Relaxed structures: AlAs/Al0.875Ga0.125As on GaAs(110)

Each layer is strained to the substrate's lattice, and an alloy is one quasirandom cell.

A superlattice of the two layers (Al60As64Ga4), relaxed in r2SCAN:
128
Lattice="7.9917 0 0 0 11.302 0 0 0 32.0999" pbc="T T T"
Al 0 0.001 1.003
Al 3.996 0.001 1.003
As 1.998 4.237 1.003
As 5.994 4.237 1.003
Al 0 5.652 1.003
Al 3.996 5.652 1.003
As 1.998 9.888 1.003
As 5.994 9.888 1.003
As 0 1.411 3.01
As 3.996 1.411 3.01
Al 1.998 2.827 3.01
Al 5.994 2.827 3.01
As 0 7.062 3.01
As 3.996 7.062 3.01
Al 1.998 8.478 3.01
Al 5.994 8.478 3.01
Al 0 0.001 5.017
Al 3.996 0.001 5.017
As 1.998 4.237 5.017
As 5.994 4.237 5.017
Al 0 5.652 5.017
Al 3.996 5.652 5.017
As 1.998 9.888 5.017
As 5.994 9.888 5.017
As 0 1.411 7.023
As 3.996 1.411 7.023
Al 1.998 2.827 7.023
Al 5.994 2.827 7.023
As 0 7.062 7.023
As 3.996 7.062 7.023
Al 1.998 8.478 7.023
Al 5.994 8.478 7.023
Al 0 0.001 9.03
Al 3.996 0.001 9.03
As 1.998 4.237 9.03
As 5.994 4.237 9.03
Al 0 5.652 9.03
Al 3.996 5.652 9.03
As 1.998 9.888 9.03
As 5.994 9.888 9.03
As 0 1.411 11.037
As 3.996 1.411 11.037
Al 1.998 2.827 11.037
Al 5.994 2.827 11.037
As 0 7.062 11.037
As 3.996 7.062 11.037
Al 1.998 8.478 11.037
Al 5.994 8.478 11.037
Al 0 0.001 13.044
Al 3.996 0.001 13.044
As 1.998 4.237 13.044
As 5.994 4.237 13.044
Al 0 5.652 13.044
Al 3.996 5.652 13.044
As 1.998 9.888 13.044
As 5.994 9.888 13.044
As 0 1.411 15.05
As 3.996 1.411 15.05
Al 1.998 2.827 15.05
Al 5.994 2.827 15.05
As 0 7.062 15.05
As 3.996 7.062 15.05
Al 1.998 8.478 15.05
Al 5.994 8.478 15.05
Al 0.001 0.001 17.055
As 1.999 4.237 17.056
As 5.993 4.235 17.057
Al 3.997 5.653 17.057
Al 7.99 5.653 17.057
As 1.997 9.888 17.057
As 5.994 9.889 17.059
Al 3.995 11.3 17.055
As 3.997 1.411 19.06
As 7.991 1.41 19.062
Al 1.997 2.826 19.064
Al 5.994 2.826 19.064
As 0 7.064 19.063
As 3.995 7.062 19.062
Al 1.999 8.479 19.061
Al 5.992 8.475 19.061
Al 0.001 0.004 21.07
Ga 3.996 0 21.07
As 1.998 4.239 21.069
As 5.994 4.237 21.068
Al 3.997 5.653 21.067
Al 7.99 5.653 21.067
As 1.995 9.887 21.068
As 5.997 9.888 21.066
As 0 1.412 23.075
As 3.996 1.413 23.076
Al 1.997 2.826 23.072
Al 5.994 2.826 23.072
As 0.003 7.062 23.073
As 3.993 7.061 23.074
Al 1.999 8.482 23.075
Ga 5.992 8.478 23.074
Al 0.001 0.001 25.078
As 1.999 4.237 25.079
As 5.993 4.235 25.08
Al 3.997 5.653 25.08
Al 7.99 5.653 25.08
As 1.997 9.888 25.08
As 5.994 9.889 25.082
Al 3.995 11.3 25.078
As 3.997 1.411 27.083
As 7.991 1.41 27.085
Al 1.997 2.826 27.087
Al 5.994 2.826 27.087
As 0 7.064 27.086
As 3.995 7.062 27.085
Al 1.999 8.479 27.085
Al 5.992 8.475 27.084
Al 0.001 0.004 29.093
Ga 3.996 0 29.093
As 1.998 4.239 29.092
As 5.994 4.237 29.091
Al 3.997 5.653 29.09
Al 7.99 5.653 29.091
As 1.995 9.887 29.091
As 5.997 9.888 29.089
As 0 1.412 31.098
As 3.996 1.413 31.099
Al 1.997 2.826 31.095
Al 5.994 2.826 31.095
As 0.003 7.062 31.096
As 3.993 7.061 31.097
Al 1.999 8.482 31.098
Ga 5.992 8.478 31.097
